Relaxed point defects in Ag2GeTe2S (Cmc21)

Each is one defect in a periodic cell, named by the atoms that it adds and removes. Nearby atoms may have rearranged, and its site needn't be the most stable one. Unless it was free, the lattice is the bulk crystal's, which may come from another functional.

One interstitial Si atom (Ag16Ge8S8SiTe16, charge +2), relaxed in r2SCAN+rVV10:
49
Lattice="0 -7.3516 6.824 0 -7.3516 -6.824 13.1022 0 0" pbc="T T T"
S 6.577 -6.273 -4.398
Te 2.111 -6.035 -4.192
Te 8.678 -9.626 -4.056
Te 10.974 -5.981 -4.126
Te 4.407 -9.603 -4.023
Ag 4.617 -5.008 -3.48
Ge 0.014 -4.774 -3.451
Ag 8.459 -4.958 -3.377
Ag 1.59 -8.563 -3.296
Ag 11.54 -8.535 -3.327
Ge 6.552 -8.303 -3.303
S 13.086 -12.046 -1.025
S 6.525 -8.27 -0.975
S 0.002 -4.693 -1.048
S 6.549 -1.02 -0.942
Te 4.419 -12.395 -0.689
Te 2.161 -8.756 -0.659
Te 10.952 -8.738 -0.686
Te 8.781 -5.069 -0.669
Te 4.347 -5.033 -0.744
Te 2.12 -1.368 -0.711
Te 10.991 -1.359 -0.745
Te 8.701 -12.391 -0.645
Ag 1.85 -13.404 -0.104
Ag 8.335 -9.72 -0.055
Ge 6.556 -13.597 -0.008
Ag 11.266 -13.425 -0.021
Ge 13.1 -9.958 -0.007
Ag 4.765 -9.752 0.03
Ag 1.794 -6.094 -0.022
Ge 13.099 -2.61 -0.018
Ag 4.627 -2.414 0.038
Ag 8.49 -2.409 -0.012
Ge 6.544 -6.117 0.056
Ag 11.377 -6.109 0.053
Si 6.558 -3.609 1.502
S 0.021 -10.021 2.391
S 0.008 -2.734 2.366
S 6.557 -6.402 2.464
Te 4.41 -9.687 2.743
Te 8.674 -9.689 2.677
Te 2.146 -5.994 2.7
Te 10.959 -6.018 2.754
Ag 11.214 -8.713 3.337
Ag 1.876 -8.651 3.387
Ag 4.712 -4.97 3.417
Ge 0.002 -4.815 3.404
Ge 6.555 -8.53 3.46
Ag 8.394 -4.981 3.461

One interstitial Si atom (Ag16Ge8S8SiTe16, charge +4), loosely relaxed in r2SCAN+rVV10:
49
Lattice="0 -7.3516 6.824 0 -7.3516 -6.824 13.1022 0 0" pbc="T T T"
S 6.565 -6.145 -4.188
Te 8.578 -9.606 -4.061
Te 2.154 -5.961 -4.132
Te 10.979 -5.977 -4.09
Te 4.508 -9.647 -4.039
Ge 0.006 -4.748 -3.461
Ag 1.727 -8.56 -3.403
Ag 11.407 -8.583 -3.391
Ag 4.586 -4.842 -3.295
Ag 8.546 -4.84 -3.27
Ge 6.538 -8.224 -3.216
S 0.033 -12.043 -1.028
S 13.069 -4.654 -1.05
S 6.551 -8.263 -0.898
Te 1.977 -1.218 -0.811
Te 11.114 -1.22 -0.813
Te 4.493 -12.436 -0.653
Te 2.185 -8.77 -0.742
Te 10.961 -8.746 -0.731
Te 8.687 -12.478 -0.618
Te 4.274 -5.08 -0.621
Te 8.831 -5.121 -0.599
S 6.562 -1.087 -0.565
Ag 8.822 -2.441 -0.255
Ag 8.411 -9.809 -0.152
Ag 4.28 -2.378 -0.149
Ag 1.931 -13.289 -0.021
Ag 11.282 -13.298 0.043
Ge 0.019 -9.963 -0.039
Ag 4.729 -9.778 -0.026
Ag 1.616 -6.198 -0.029
Ge 6.539 -6.112 0.031
Ge 0.001 -2.609 0.009
Ag 11.478 -6.191 0.082
Ge 6.57 -13.611 0.26
Si 6.576 -2.821 0.989
S 13.077 -10.008 2.351
S 6.552 -6.321 2.386
S 13.098 -2.673 2.375
Te 8.722 -9.645 2.598
Te 4.342 -9.617 2.695
Te 2.128 -5.941 2.66
Te 10.91 -5.906 2.745
Ge 6.549 -8.486 3.177
Ag 1.794 -8.583 3.278
Ag 11.221 -8.581 3.271
Ge 13.093 -4.772 3.406
Ag 4.676 -5.039 3.455
Ag 8.331 -4.956 3.513

One interstitial Si atom (Ag16Ge8S8SiTe16), loosely relaxed in r2SCAN+rVV10:
49
Lattice="0 -7.3516 6.824 0 -7.3516 -6.824 13.1022 0 0" pbc="T T T"
S 6.582 -6.249 -4.403
Te 2.124 -5.93 -4.25
S 0.013 -9.802 -4.233
Te 4.418 -9.588 -4.157
Te 8.682 -9.539 -4.233
Te 11.079 -5.879 -4.234
Ag 4.628 -4.929 -3.562
Ge 6.548 -8.378 -3.499
Ge 0.075 -4.581 -3.457
Ag 8.563 -5.05 -3.361
Ag 1.955 -8.484 -3.278
Ag 11.151 -8.448 -3.316
S 0.122 -12.03 -1.064
S 6.432 -8.276 -1.064
Si 0.306 -4.501 -1.065
Te 11.142 -1.337 -0.902
S 6.624 -1.036 -0.95
Te 4.497 -12.393 -0.759
Te 4.448 -4.929 -0.794
Te 10.743 -9.272 -0.734
S 12.761 -6.414 -0.732
Te 2.108 -1.329 -0.736
Te 8.645 -12.312 -0.623
Te 2.35 -8.904 -0.619
Te 8.725 -5.099 -0.623
Ag 11.263 -13.366 -0.156
Ag 2.072 -6.151 -0.23
Ag 8.659 -2.352 -0.186
Ag 1.965 -13.374 -0.134
Ge 0.048 -9.923 -0.121
Ag 4.642 -2.269 -0.059
Ge 6.576 -13.626 0.024
Ge 6.527 -6.219 0.008
Ag 4.957 -9.877 0.207
Ag 7.907 -9.781 0.219
Ge 0.026 -2.509 0.233
Ag 10.612 -6.852 0.572
S 0.048 -9.918 2.243
S 6.579 -6.307 2.411
Te 2.174 -5.859 2.63
Te 8.668 -9.67 2.828
Te 4.388 -9.553 2.847
Ag 11.238 -8.466 3.033
Te 10.874 -5.721 3.022
Ag 4.755 -4.871 3.345
Ag 1.758 -8.484 3.363
Ge 0.06 -4.653 3.371
Ge 6.562 -8.389 3.489
Ag 8.142 -4.699 3.524

One interstitial Si atom (Ag16Ge8S8SiTe16, charge +1, atomic moments summing to 0.7 μB), loosely relaxed in r2SCAN+rVV10:
49
Lattice="0 -7.3516 6.824 0 -7.3516 -6.824 13.1022 0 0" pbc="T T T"
Si 3.733 -7.343 -5.857
S 6.572 -6.448 -4.496
S 13.092 -9.891 -4.278
Te 8.708 -9.695 -4.142
Te 2.22 -6.025 -4.111
Te 10.874 -5.899 -4.107
Te 4.48 -9.908 -3.942
Ag 1.992 -8.705 -3.381
Ge 6.59 -8.523 -3.395
Ag 11.176 -8.537 -3.433
Ag 4.856 -4.983 -3.42
Ge 13.044 -4.716 -3.399
Ag 8.274 -5.01 -3.341
S 13.035 -11.894 -1.01
S 6.52 -8.403 -0.985
S 13.075 -4.58 -0.9
Te 2.093 -1.404 -0.783
Te 4.431 -12.532 -0.661
Te 8.785 -12.346 -0.726
Te 2.15 -8.642 -0.651
Te 10.934 -8.631 -0.715
Te 8.713 -5.097 -0.65
Te 4.471 -4.988 -0.711
Te 10.992 -1.305 -0.706
Ge 6.727 -13.622 -0.059
Ag 1.884 -5.955 -0.125
Ag 8.477 -2.408 -0.055
Ag 1.461 -13.493 0.033
Ag 11.329 -13.393 0.037
Ag 4.64 -9.788 -0.019
Ge 13.074 -9.779 0.008
Ag 8.409 -9.71 0.004
Ge 6.562 -6.278 -0.006
Ag 11.322 -6.035 0.081
Ag 4.753 -2.337 0.108
Ge 13.023 -2.581 0.176
S 0.032 -9.936 2.336
S 6.615 -6.389 2.404
Te 2.096 -5.866 2.638
Te 4.458 -9.702 2.73
Te 8.723 -9.735 2.728
Te 10.992 -5.975 2.784
Ag 1.956 -8.543 3.195
Ag 11.252 -8.67 3.383
Ge 6.612 -8.491 3.38
Ag 4.672 -5.265 3.443
Ag 8.419 -4.974 3.391
Ge 13.08 -4.693 3.435
S 6.636 -8.38 5.784
